Relaxed crystal structures

MgFeF6 (Cmmm), relaxed in r2SCAN+U:
{"group": "Cmmm", "cell": {"a": 6.507, "b": 6.858, "c": 8.819}, "sites": [["Fe", "4k", 0, 0, 0.3229], ["Mg", "4l", 0, 0.5, 0.1611], ["F", "4g", 0.305, 0, 0], ["F", "8o", 0.2709, 0, 0.3283], ["F", "4j", 0, 0.1743, 0.5], ["F", "8n", 0, 0.2122, 0.1984]]}

MgFeF6 (C2), relaxed in r2SCAN+U:
{"group": "C2", "cell": {"a": 5.08, "b": 9.165, "c": 4.768, "beta": 108.42}, "sites": [["Mg", "2a", 0, 0, 0], ["Fe", "2a", 0, 0.3241, 0], ["F", "4c", 0.1993, 0.1679, 0.2268], ["F", "4c", 0.2243, 0.3362, 0.7817], ["F", "4c", 0.2456, 0.4646, 0.2294]]}

MgFeF6 (P42nm), relaxed in r2SCAN:
{"group": "P4_2nm", "cell": {"a": 4.805, "c": 8.439}, "sites": [["Mg", "2a", 0, 0, 0.313], ["Fe", "2a", 0, 0, 0.6707], ["F", "4c", 0.3251, 0.3251, 0.0113], ["F", "4c", 0.3061, 0.3061, 0.3149], ["F", "4c", 0.282, 0.282, 0.6738]]}

MgFeF6 (C2), relaxed in r2SCAN+U:
{"group": "C2", "cell": {"a": 4.715, "b": 8.463, "c": 4.541, "beta": 90.77}, "sites": [["Mg", "2a", 0, 0, 0], ["Fe", "2b", 0, 0.3234, 0.5], ["F", "4c", 0.1542, 0.1637, 0.2616], ["F", "4c", 0.1721, 0.4733, 0.2566], ["F", "4c", 0.1953, 0.8273, 0.2689]]}

MgFeF6 (P21/c), relaxed in r2SCAN+U:
{"group": "P2_1/n", "cell": {"a": 5.168, "b": 5.222, "c": 7.319, "beta": 89.22}, "sites": [["Mg", "2c", 0, 0.5, 0], ["Fe", "2b", 0.5, 0, 0], ["F", "4e", 0.1037, 0.4731, 0.2626], ["F", "4e", 0.6745, 0.2846, 0.0516], ["F", "4e", 0.1998, 0.2007, 0.947]]}

MgFeF6 (P-1), relaxed in r2SCAN+U:
{"group": "P-1", "cell": {"a": 5.01, "b": 7.241, "c": 5.314, "alpha": 85.7, "beta": 89.96, "gamma": 88.26}, "sites": [["Mg", "1a", 0, 0, 0], ["Mg", "1h", 0.5, 0.5, 0.5], ["Fe", "1c", 0, 0.5, 0], ["Fe", "1f", 0.5, 0, 0.5], ["F", "2i", 0.8102, 0.4424, 0.3083], ["F", "2i", 0.2908, 0.5568, 0.1763], ["F", "2i", 0.8789, 0.7349, -0.0041], ["F", "2i", 0.325, 0.9394, 0.7932], ["F", "2i", 0.8034, 0.061, 0.6939], ["F", "2i", 0.3767, 0.2334, 0.5061]]}

LiMgFeF6 (R3), relaxed in r2SCAN+U:
{"group": "R3", "cell": {"a": 5.051, "c": 13.738}, "sites": [["Li", "3a", 0, 0, 0], ["Mg", "3a", 0, 0, 0.2016], ["Fe", "3a", 0, 0, 0.6979], ["F", "9b", -0.0186, 0.6737, 0.614], ["F", "9b", 0.0625, 0.3458, 0.7726]]}
